Relaxed structures from a DFT study of MoBr adsorbed on Mo(111)

They can include metastable forms and reference structures, such as a clean host or a free molecule. Learned potentials proposed many of the starting structures, and made any amorphous part.

A slab (BrMo85), relaxed in rev-vdW-DF2 with the first 42 atoms held:
86
Lattice="11.7814 0 0 -5.8907 10.203 0 0 0 25" pbc="T T F"
Mo 9.257 0.486 6
Mo 1.683 1.943 6
Mo 5.891 3.401 6
Mo -1.683 4.859 6
Mo 2.525 6.316 6
Mo 6.732 7.774 6
Mo -0.841 9.231 6
Mo 6.732 0.972 6.909
Mo -0.841 2.429 6.909
Mo 3.366 3.887 6.909
Mo 7.574 5.344 6.909
Mo 0 6.802 6.909
Mo 4.208 8.26 6.909
Mo -3.366 9.717 6.909
Mo 0 0 7.818
Mo 4.208 1.458 7.818
Mo 8.415 2.915 7.818
Mo 0.842 4.373 7.818
Mo 5.049 5.83 7.818
Mo -2.525 7.288 7.818
Mo 1.683 8.745 7.818
Mo 9.257 0.486 8.727
Mo 1.683 1.943 8.727
Mo 5.891 3.401 8.727
Mo -1.683 4.859 8.727
Mo 2.525 6.316 8.727
Mo 6.732 7.774 8.727
Mo -0.841 9.231 8.727
Mo 6.732 0.972 9.636
Mo -0.841 2.429 9.636
Mo 3.366 3.887 9.636
Mo 7.574 5.344 9.636
Mo 0 6.802 9.636
Mo 4.208 8.26 9.636
Mo -3.366 9.717 9.636
Mo 0 0 10.545
Mo 4.208 1.458 10.545
Mo 8.415 2.915 10.545
Mo 0.842 4.373 10.545
Mo 5.049 5.83 10.545
Mo -2.525 7.288 10.545
Mo 1.683 8.745 10.545
Mo 2.527 6.322 11.439
Mo 9.258 0.485 11.469
Mo 1.686 1.94 11.463
Mo 5.889 3.404 11.472
Mo -1.692 4.86 11.467
Mo 6.731 7.771 11.466
Mo -0.836 9.233 11.469
Mo 6.733 0.971 12.407
Mo -0.847 2.425 12.393
Mo 3.367 3.874 12.396
Mo 7.575 5.34 12.406
Mo -0.012 6.793 12.393
Mo 4.213 8.263 12.389
Mo -3.366 9.714 12.399
Mo 4.197 1.461 13.29
Mo 8.414 2.912 13.292
Mo 0.83 4.366 13.257
Mo 5.033 5.837 13.308
Mo -2.52 7.295 13.293
Mo 1.689 8.731 13.307
Mo 5.889 10.199 13.291
Mo 2.507 6.296 14.177
Mo 9.246 0.497 14.289
Mo 1.659 1.961 14.272
Mo 5.897 3.395 14.287
Mo -1.687 4.849 14.281
Mo 6.748 7.762 14.278
Mo -0.834 9.248 14.282
Mo 6.723 0.98 15.032
Mo -0.84 2.43 15.031
Mo 3.353 3.865 15.049
Mo 7.586 5.34 15.029
Mo -0.025 6.794 15.046
Mo -3.371 9.724 15.018
Mo 4.237 8.286 15.051
Mo 8.412 2.917 15.746
Mo 4.193 1.456 15.754
Mo 5.002 5.863 15.806
Mo -2.521 7.308 15.756
Mo 1.719 8.699 15.807
Mo -5.883 10.2 15.762
Mo 0.807 4.343 15.862
Mo 2.531 6.332 16.635
Br 1.261 4.905 18.402

A slab (BrMo85), relaxed in rev-vdW-DF2 with the first 42 atoms held:
86
Lattice="11.7814 0 0 -5.8907 10.203 0 0 0 25" pbc="T T F"
Mo 9.257 0.486 6
Mo 1.683 1.943 6
Mo 5.891 3.401 6
Mo -1.683 4.859 6
Mo 2.525 6.316 6
Mo 6.732 7.774 6
Mo -0.841 9.231 6
Mo 6.732 0.972 6.909
Mo -0.841 2.429 6.909
Mo 3.366 3.887 6.909
Mo 7.574 5.344 6.909
Mo 0 6.802 6.909
Mo 4.208 8.26 6.909
Mo -3.366 9.717 6.909
Mo 0 0 7.818
Mo 4.208 1.458 7.818
Mo 8.415 2.915 7.818
Mo 0.842 4.373 7.818
Mo 5.049 5.83 7.818
Mo -2.525 7.288 7.818
Mo 1.683 8.745 7.818
Mo 9.257 0.486 8.727
Mo 1.683 1.943 8.727
Mo 5.891 3.401 8.727
Mo -1.683 4.859 8.727
Mo 2.525 6.316 8.727
Mo 6.732 7.774 8.727
Mo -0.841 9.231 8.727
Mo 6.732 0.972 9.636
Mo -0.841 2.429 9.636
Mo 3.366 3.887 9.636
Mo 7.574 5.344 9.636
Mo 0 6.802 9.636
Mo 4.208 8.26 9.636
Mo -3.366 9.717 9.636
Mo 0 0 10.545
Mo 4.208 1.458 10.545
Mo 8.415 2.915 10.545
Mo 0.842 4.373 10.545
Mo 5.049 5.83 10.545
Mo -2.525 7.288 10.545
Mo 1.683 8.745 10.545
Mo 5.891 3.398 11.439
Mo 9.253 0.486 11.475
Mo 1.681 1.947 11.468
Mo -1.682 4.855 11.466
Mo 2.528 6.318 11.468
Mo 6.731 7.774 11.465
Mo -0.839 9.23 11.469
Mo 6.741 0.961 12.386
Mo -0.839 2.424 12.399
Mo 3.357 3.881 12.391
Mo 7.576 5.349 12.384
Mo 0.001 6.8 12.395
Mo 4.204 8.262 12.404
Mo -3.373 9.716 12.393
Mo 11.779 -0.001 13.288
Mo 4.208 1.456 13.295
Mo 8.403 2.918 13.303
Mo 0.851 4.38 13.295
Mo 5.048 5.825 13.309
Mo -2.532 7.275 13.291
Mo 1.668 8.748 13.301
Mo 5.883 3.396 14.177
Mo 9.253 0.478 14.295
Mo 1.673 1.943 14.284
Mo -1.681 4.844 14.277
Mo 2.53 6.333 14.284
Mo 6.723 7.787 14.28
Mo -0.866 9.24 14.251
Mo -0.836 2.429 15.027
Mo -0.013 6.809 15.016
Mo 4.189 8.277 15.032
Mo -3.37 9.707 15.024
Mo 6.732 0.932 15.08
Mo 3.346 3.886 15.065
Mo 7.582 5.371 15.052
Mo 11.778 0.002 15.743
Mo 4.123 1.45 15.828
Mo 8.446 2.973 15.8
Mo 0.847 4.388 15.762
Mo 5.079 5.824 15.819
Mo -2.526 7.274 15.763
Mo 1.668 8.701 15.782
Mo 5.914 3.408 16.58
Br 5.958 0.924 17.77

A slab (BrMo85), relaxed in rev-vdW-DF2 with the first 42 atoms held:
86
Lattice="11.7814 0 0 -5.8907 10.203 0 0 0 25" pbc="T T F"
Mo 9.257 0.486 6
Mo 1.683 1.943 6
Mo 5.891 3.401 6
Mo -1.683 4.859 6
Mo 2.525 6.316 6
Mo 6.732 7.774 6
Mo -0.841 9.231 6
Mo 6.732 0.972 6.909
Mo -0.841 2.429 6.909
Mo 3.366 3.887 6.909
Mo 7.574 5.344 6.909
Mo 0 6.802 6.909
Mo 4.208 8.26 6.909
Mo -3.366 9.717 6.909
Mo 0 0 7.818
Mo 4.208 1.458 7.818
Mo 8.415 2.915 7.818
Mo 0.842 4.373 7.818
Mo 5.049 5.83 7.818
Mo -2.525 7.288 7.818
Mo 1.683 8.745 7.818
Mo 9.257 0.486 8.727
Mo 1.683 1.943 8.727
Mo 5.891 3.401 8.727
Mo -1.683 4.859 8.727
Mo 2.525 6.316 8.727
Mo 6.732 7.774 8.727
Mo -0.841 9.231 8.727
Mo 6.732 0.972 9.636
Mo -0.841 2.429 9.636
Mo 3.366 3.887 9.636
Mo 7.574 5.344 9.636
Mo 0 6.802 9.636
Mo 4.208 8.26 9.636
Mo -3.366 9.717 9.636
Mo 0 0 10.545
Mo 4.208 1.458 10.545
Mo 8.415 2.915 10.545
Mo 0.842 4.373 10.545
Mo 5.049 5.83 10.545
Mo -2.525 7.288 10.545
Mo 1.683 8.745 10.545
Mo 6.728 7.778 11.438
Mo 9.26 0.488 11.473
Mo 1.687 1.94 11.467
Mo 5.89 3.401 11.465
Mo -1.687 4.862 11.469
Mo 2.521 6.317 11.469
Mo -0.84 9.228 11.465
Mo 6.736 0.966 12.398
Mo -0.842 2.431 12.4
Mo 3.363 3.882 12.394
Mo 7.575 5.334 12.393
Mo 0.004 6.797 12.402
Mo 4.196 8.261 12.385
Mo -3.359 9.72 12.386
Mo 4.208 1.446 13.29
Mo 8.399 2.924 13.296
Mo 0.834 4.365 13.29
Mo 5.044 5.833 13.295
Mo -2.532 7.288 13.307
Mo 1.692 8.75 13.3
Mo 5.891 10.193 13.302
Mo 6.728 7.765 14.177
Mo 9.27 0.493 14.287
Mo 1.676 1.943 14.283
Mo 5.872 3.41 14.276
Mo -1.682 4.853 14.291
Mo 2.509 6.309 14.257
Mo -0.822 9.215 14.277
Mo 6.731 0.968 15.021
Mo -0.855 2.434 15.029
Mo 3.359 3.877 15.022
Mo 0.021 6.792 15.028
Mo -3.332 9.723 15.048
Mo 7.563 5.331 15.066
Mo 4.166 8.263 15.079
Mo 0.829 4.364 15.744
Mo 0.046 0.038 15.798
Mo 4.219 1.447 15.761
Mo 8.392 2.918 15.761
Mo 5.039 5.759 15.828
Mo -2.535 7.32 15.819
Mo 1.649 8.766 15.782
Mo 6.732 7.801 16.583
Br 4.273 7.493 17.778

A slab (BrMo85), relaxed in rev-vdW-DF2 with the first 42 atoms held:
86
Lattice="11.7814 0 0 -5.8907 10.203 0 0 0 25" pbc="T T F"
Mo 9.257 0.486 6
Mo 1.683 1.943 6
Mo 5.891 3.401 6
Mo -1.683 4.859 6
Mo 2.525 6.316 6
Mo 6.732 7.774 6
Mo -0.841 9.231 6
Mo 6.732 0.972 6.909
Mo -0.841 2.429 6.909
Mo 3.366 3.887 6.909
Mo 7.574 5.344 6.909
Mo 0 6.802 6.909
Mo 4.208 8.26 6.909
Mo -3.366 9.717 6.909
Mo 0 0 7.818
Mo 4.208 1.458 7.818
Mo 8.415 2.915 7.818
Mo 0.842 4.373 7.818
Mo 5.049 5.83 7.818
Mo -2.525 7.288 7.818
Mo 1.683 8.745 7.818
Mo 9.257 0.486 8.727
Mo 1.683 1.943 8.727
Mo 5.891 3.401 8.727
Mo -1.683 4.859 8.727
Mo 2.525 6.316 8.727
Mo 6.732 7.774 8.727
Mo -0.841 9.231 8.727
Mo 6.732 0.972 9.636
Mo -0.841 2.429 9.636
Mo 3.366 3.887 9.636
Mo 7.574 5.344 9.636
Mo 0 6.802 9.636
Mo 4.208 8.26 9.636
Mo -3.366 9.717 9.636
Mo 0 0 10.545
Mo 4.208 1.458 10.545
Mo 8.415 2.915 10.545
Mo 0.842 4.373 10.545
Mo 5.049 5.83 10.545
Mo -2.525 7.288 10.545
Mo 1.683 8.745 10.545
Mo -0.837 9.234 11.44
Mo 9.255 0.482 11.471
Mo 1.683 1.945 11.465
Mo 5.896 3.403 11.47
Mo -1.685 4.859 11.467
Mo 2.519 6.319 11.471
Mo 6.735 7.776 11.467
Mo 6.737 0.973 12.385
Mo -0.847 2.422 12.397
Mo 3.364 3.886 12.394
Mo 7.569 5.339 12.401
Mo 0.002 6.787 12.389
Mo 4.212 8.253 12.4
Mo -3.375 9.717 12.39
Mo 0.011 0.004 13.297
Mo 4.209 1.453 13.295
Mo 8.41 2.899 13.298
Mo 0.826 4.369 13.29
Mo 5.04 5.837 13.29
Mo -2.527 7.289 13.305
Mo 1.672 8.744 13.305
Mo -0.849 9.228 14.177
Mo 9.252 0.462 14.285
Mo 1.696 1.948 14.28
Mo 5.881 3.408 14.253
Mo -1.714 4.844 14.281
Mo 2.519 6.311 14.289
Mo 6.718 7.766 14.284
Mo -0.854 2.424 15.021
Mo 3.358 3.89 15.021
Mo 7.548 5.324 15.026
Mo 4.217 8.262 15.032
Mo 6.753 0.991 15.08
Mo -0.016 6.76 15.053
Mo -3.379 9.723 15.063
Mo 5.035 5.832 15.744
Mo 0.01 0.017 15.763
Mo 4.141 1.487 15.828
Mo 8.436 2.925 15.778
Mo 0.822 4.356 15.761
Mo -2.502 7.278 15.817
Mo 1.691 8.68 15.799
Mo -0.83 9.209 16.585
Br 6.034 1.281 17.777
